Relaxed structures: monolayer WSSe (Se side down) on Ti2CCl2

The learned potential PET-MAD placed the sheet on the contact. DFT then relaxed the sheet and the contact's outer planes.

The sheet on a slab of the contact (C2Cl4SSeTi4W), relaxed in r2SCAN+rVV10:
13
Lattice="3.233 0 0 -1.6165 2.7999 0 0 0 34.8673" pbc="T T F"
Cl 1.617 0.933 7.131
Ti 0 0 8.801
C 0 1.867 9.882
Ti 1.617 0.933 10.964
Cl 0 0 12.633
Cl 1.617 0.933 15.732
Ti 3.233 0 17.4
C 0 1.867 18.482
Ti 1.616 0.933 19.564
Cl 3.232 0 21.232
Se 1.597 0.927 24.495
W -0.019 1.86 26.193
S 1.597 0.927 27.723

The sheet on a slab of the contact (C26Cl52S12Se12Ti52W12), relaxed in r2SCAN+rVV10:
166
Lattice="0 11.1994 0 -9.699 -5.5997 0 0 0 35.2783" pbc="T T F"
Cl -5.72 -3.015 7.121
Cl -8.704 -2.154 7.121
Cl -3.482 -0.862 7.121
Cl -6.466 0 7.121
Cl -9.45 0.861 7.121
Cl -1.244 1.292 7.121
Cl -4.228 2.154 7.121
Cl -7.212 3.015 7.121
Cl -1.99 4.308 7.121
Cl -4.974 5.169 7.121
Cl -7.958 6.03 7.121
Cl -2.736 7.323 7.121
Cl -0.497 9.476 7.121
Ti -7.461 -3.446 8.823
Ti -5.223 -1.292 8.823
Ti -8.207 -0.431 8.823
Ti 0 0 8.823
Ti -2.984 0.861 8.823
Ti -5.969 1.723 8.823
Ti -8.953 2.584 8.823
Ti -0.746 3.015 8.823
Ti -3.73 3.877 8.823
Ti -6.715 4.738 8.823
Ti -1.492 6.03 8.823
Ti -4.476 6.892 8.823
Ti -2.238 9.046 8.823
C -9.202 -3.877 9.935
C -6.963 -1.723 9.935
C -1.741 -0.431 9.935
C -4.725 0.431 9.935
C -7.709 1.292 9.935
C -2.487 2.584 9.935
C -5.471 3.446 9.935
C -8.456 4.308 9.935
C -0.249 4.738 9.935
C -3.233 5.6 9.935
C -6.217 6.461 9.935
C -0.995 7.753 9.935
C -3.979 8.615 9.935
Ti -5.72 -3.015 11.048
Ti -8.704 -2.154 11.048
Ti -3.482 -0.862 11.048
Ti -6.466 0 11.048
Ti -9.45 0.861 11.048
Ti -1.244 1.292 11.048
Ti -4.228 2.154 11.048
Ti -7.212 3.015 11.048
Ti -1.99 4.308 11.048
Ti -4.974 5.169 11.048
Ti -7.958 6.03 11.048
Ti -2.736 7.323 11.048
Ti -0.497 9.476 11.048
Cl -7.461 -3.446 12.748
Cl -5.223 -1.292 12.748
Cl -8.207 -0.431 12.748
Cl 0 0 12.748
Cl -2.984 0.861 12.748
Cl -5.969 1.723 12.748
Cl -8.953 2.584 12.748
Cl -0.746 3.015 12.748
Cl -3.73 3.877 12.748
Cl -6.715 4.738 12.748
Cl -1.492 6.03 12.748
Cl -4.476 6.892 12.748
Cl -2.238 9.046 12.748
Cl -5.72 -3.015 15.863
Cl -8.704 -2.154 15.863
Cl -3.482 -0.862 15.863
Cl -6.466 0 15.863
Cl -9.45 0.861 15.863
Cl -1.244 1.292 15.863
Cl -4.228 2.154 15.863
Cl -7.212 3.015 15.863
Cl -1.99 4.308 15.863
Cl -4.974 5.169 15.863
Cl -7.958 6.03 15.863
Cl -2.736 7.323 15.863
Cl -0.497 9.476 15.863
Ti -9.698 -5.6 17.562
Ti -7.459 -3.446 17.564
Ti -5.223 -1.291 17.563
Ti -8.207 -0.43 17.565
Ti -2.984 0.863 17.562
Ti -5.969 1.724 17.564
Ti -8.953 2.584 17.564
Ti -0.745 3.016 17.564
Ti -3.731 3.877 17.564
Ti -6.714 4.738 17.565
Ti -1.492 6.029 17.564
Ti -4.477 6.891 17.564
Ti -2.239 9.045 17.562
C -9.199 -3.877 18.676
C -6.963 -1.722 18.677
C -1.74 -0.431 18.673
C -4.726 0.433 18.675
C -7.71 1.293 18.678
C -2.486 2.585 18.675
C -5.472 3.447 18.678
C -8.455 4.307 18.676
C -0.248 4.738 18.678
C -3.233 5.599 18.678
C -6.216 6.461 18.678
C -0.996 7.752 18.676
C -3.98 8.615 18.675
Ti -5.72 -3.014 19.791
Ti -8.702 -2.154 19.791
Ti -3.482 -0.86 19.784
Ti -6.466 0.002 19.79
Ti -9.451 0.861 19.791
Ti -1.241 1.292 19.785
Ti -4.227 2.156 19.788
Ti -7.212 3.015 19.791
Ti -1.988 4.307 19.791
Ti -4.974 5.169 19.793
Ti -7.957 6.029 19.79
Ti -2.738 7.322 19.789
Ti -0.498 9.475 19.785
Cl -7.46 -3.448 21.495
Cl -5.223 -1.284 21.487
Cl -8.207 -0.43 21.496
Cl -2.978 0.864 21.478
Cl -5.965 1.727 21.493
Cl -8.958 2.58 21.49
Cl -0.739 3.011 21.489
Cl -3.725 3.878 21.495
Cl -6.715 4.734 21.497
Cl -1.495 6.03 21.494
Cl -4.481 6.896 21.495
Cl -2.245 9.047 21.479
Cl 0 11.192 21.481
Se -8.202 -2.181 24.933
Se -4.963 -2.187 24.94
Se -6.584 0.615 24.935
Se -3.354 0.615 24.946
Se -0.121 0.623 24.944
Se -8.199 3.424 24.937
Se -4.971 3.417 24.936
Se -1.741 3.418 24.938
Se -6.583 6.22 24.935
Se -3.349 6.216 24.936
Se -0.116 6.22 24.933
Se -1.73 9.02 24.945
W -8.2 -4.046 26.636
W -3.351 -1.251 26.642
W -6.585 -1.25 26.634
W -8.2 1.552 26.633
W -4.971 1.551 26.638
W -1.737 1.554 26.641
W -6.584 4.353 26.636
W -3.353 4.351 26.636
W -0.119 4.352 26.632
W -4.966 7.149 26.636
W -1.732 7.15 26.637
W -0.116 9.954 26.64
S -8.202 -2.179 28.164
S -4.97 -2.184 28.167
S -6.587 0.616 28.165
S -3.354 0.618 28.17
S -0.117 0.622 28.169
S -8.198 3.418 28.166
S -4.969 3.418 28.166
S -1.735 3.422 28.166
S -6.584 6.219 28.166
S -3.35 6.217 28.166
S -0.116 6.217 28.164
S -1.732 9.016 28.17
